Relaxed structures: I41/amd YVO4(100) on P63/mmc MoTe2(0001)

1 cell of YVO4(100) on 4 of MoTe2(0001), with [001] along [1-100]; the film is strained by −0.2% and −2.3% in the plane and +1.0% along its normal. The learned potential PET-MAD placed the film on the substrate, for up to three pairs of terminations. DFT then relaxed up to 6 Å on each side of the interface, with the rest of the substrate held and the rest of the film rigid, and the same atoms of each slab alone.

The interface (16 Mo, 48 O, 32 Te, 12 V and 12 Y atoms), relaxed in r2SCAN+rVV10:
120
Lattice="0 6.1415 0 -7.0916 0 0 0 0 61.44" pbc="T T F"
Te -5.324 1.024 6.822
Te -1.778 1.024 6.822
Te -3.551 4.094 6.822
Te -0.005 4.094 6.822
Mo -3.553 2.048 8.612
Mo -0.007 2.048 8.612
Mo -5.326 5.119 8.612
Mo -1.78 5.119 8.612
Te -5.325 1.024 10.405
Te -1.779 1.024 10.405
Te -3.552 4.094 10.405
Te -0.006 4.094 10.405
Te -3.546 2.047 13.883
Te 0 2.047 13.883
Te -5.319 5.118 13.883
Te -1.773 5.118 13.883
Mo -5.319 1.024 15.679
Mo -1.773 1.024 15.679
Mo -3.546 4.094 15.679
Mo 0 4.094 15.679
Te -3.546 2.047 17.474
Te 0 2.047 17.474
Te -5.319 5.118 17.474
Te -1.773 5.118 17.474
Te -5.319 1.024 21.003
Te -1.773 1.024 21.003
Te -3.546 4.094 21.003
Te 0 4.094 21.003
Mo -3.546 2.047 22.798
Mo 0 2.047 22.798
Mo -5.319 5.118 22.798
Mo -1.773 5.118 22.798
Te -5.319 1.024 24.594
Te -1.773 1.024 24.594
Te -3.546 4.094 24.594
Te 0 4.094 24.594
Te -7.064 2.017 28.073
Te -3.525 2.017 28.073
Te -5.295 5.08 28.085
Te -1.75 5.076 28.08
Mo -5.294 0.99 29.87
Mo -1.749 0.989 29.859
Mo -7.068 4.058 29.877
Mo -3.521 4.058 29.877
Te -7.075 2.006 31.644
Te -3.513 2.005 31.645
Te -5.295 5.078 31.677
Te -1.749 5.09 31.672
O -1.737 1.4 34.202
O -5.288 2.198 34.204
O -3.046 3.657 35.342
O -0.43 3.656 35.348
O -3.976 6.079 35.349
V -5.284 1.058 35.415
V -1.739 2.536 35.414
O -6.593 6.08 35.36
Y -5.284 4.101 35.5
Y -1.739 5.636 35.491
O -1.743 1.508 36.79
O -5.276 2.084 36.791
O -5.275 4.553 37.712
O -1.736 5.174 37.709
O -6.593 0.561 39.034
O -3.964 0.554 39.049
Y -1.733 1.036 39.021
Y -5.277 2.55 39.023
O -3.047 3.033 39.049
O -0.418 3.025 39.033
V -1.729 4.103 39.035
V -5.281 5.626 39.037
O -5.299 4.562 40.357
O -1.71 5.166 40.356
O -1.746 1.486 41.283
O -5.263 2.096 41.283
V -5.287 1.034 42.614
V -1.723 2.55 42.612
O -3.033 3.62 42.609
O -0.413 3.641 42.614
Y -5.275 4.101 42.613
Y -1.736 5.625 42.614
O -6.597 6.085 42.617
O -3.976 6.105 42.61
O -1.753 1.491 43.944
O -5.256 2.095 43.943
O -5.292 4.557 44.87
O -1.717 5.167 44.87
O -6.579 0.549 46.196
O -3.959 0.57 46.202
Y -1.729 1.03 46.2
Y -5.282 2.554 46.201
O -3.052 3.014 46.204
O -0.43 3.034 46.197
V -1.741 4.105 46.201
V -5.269 5.621 46.199
O -5.299 4.562 47.531
O -1.71 5.166 47.53
O -1.746 1.486 48.457
O -5.263 2.096 48.457
V -5.274 1.031 49.774
V -1.735 2.554 49.772
O -3.044 3.632 49.768
O -0.419 3.625 49.769
Y -5.278 4.111 49.801
Y -1.732 5.616 49.797
O -6.591 6.102 49.772
O -3.966 6.092 49.773
O -1.735 1.475 51.092
O -5.275 2.111 51.093
O -5.275 4.581 52.048
O -1.732 5.143 52.045
Y -1.734 1.007 53.286
Y -5.281 2.573 53.289
V -1.732 4.123 53.44
V -5.278 5.6 53.444
O -6.579 0.588 53.488
O -3.978 0.591 53.502
O -3.034 2.994 53.494
O -0.433 2.991 53.489
O -5.282 4.445 54.633
O -1.732 5.276 54.63

The strained slab of I41/amd YVO4(100) alone (48 O, 12 V and 12 Y atoms), relaxed in r2SCAN+rVV10:
72
Lattice="0 6.1415 0 -7.0916 0 0 0 0 33.6" pbc="T T F"
O -1.721 1.371 6.571
O -5.27 2.19 6.572
O -3.027 3.648 7.72
O -0.418 3.648 7.725
O -6.573 6.056 7.728
O -3.964 6.054 7.721
V -5.268 1.044 7.769
V -1.723 2.518 7.768
Y -5.268 4.07 7.913
Y -1.723 5.633 7.912
O -1.727 1.504 9.163
O -5.263 2.058 9.164
O -5.265 4.532 10.111
O -1.725 5.171 10.11
O -6.583 0.548 11.426
O -3.953 0.541 11.44
Y -1.723 1.03 11.408
Y -5.267 2.533 11.408
O -3.037 3.022 11.441
O -0.408 3.015 11.426
V -1.719 4.092 11.431
V -5.272 5.613 11.431
O -5.29 4.551 12.75
O -1.701 5.155 12.749
O -1.736 1.475 13.676
O -5.253 2.084 13.676
V -5.277 1.023 15.006
V -1.713 2.539 15.005
O -3.024 3.609 15.002
O -0.404 3.63 15.007
Y -5.266 4.09 15.006
Y -1.727 5.614 15.006
O -6.588 6.073 15.01
O -3.967 6.094 15.003
O -1.744 1.48 16.337
O -5.247 2.084 16.336
O -5.282 4.546 17.263
O -1.708 5.155 17.263
O -6.57 0.538 18.589
O -3.949 0.559 18.594
Y -1.72 1.019 18.593
Y -5.272 2.543 18.593
O -3.042 3.003 18.597
O -0.421 3.023 18.59
V -1.731 4.094 18.593
V -5.259 5.61 18.592
O -5.29 4.551 19.924
O -1.701 5.155 19.923
O -1.736 1.475 20.85
O -5.253 2.084 20.85
V -5.265 1.02 22.167
V -1.726 2.543 22.165
O -3.035 3.621 22.161
O -0.41 3.614 22.162
Y -5.269 4.1 22.194
Y -1.723 5.605 22.19
O -6.581 6.091 22.165
O -3.957 6.081 22.165
O -1.726 1.464 23.485
O -5.265 2.1 23.486
O -5.266 4.57 24.441
O -1.723 5.132 24.438
Y -1.725 0.996 25.679
Y -5.271 2.561 25.681
V -1.723 4.112 25.832
V -5.269 5.589 25.836
O -6.569 0.577 25.881
O -3.969 0.58 25.895
O -3.024 2.982 25.887
O -0.424 2.98 25.881
O -5.273 4.434 27.026
O -1.722 5.265 27.023
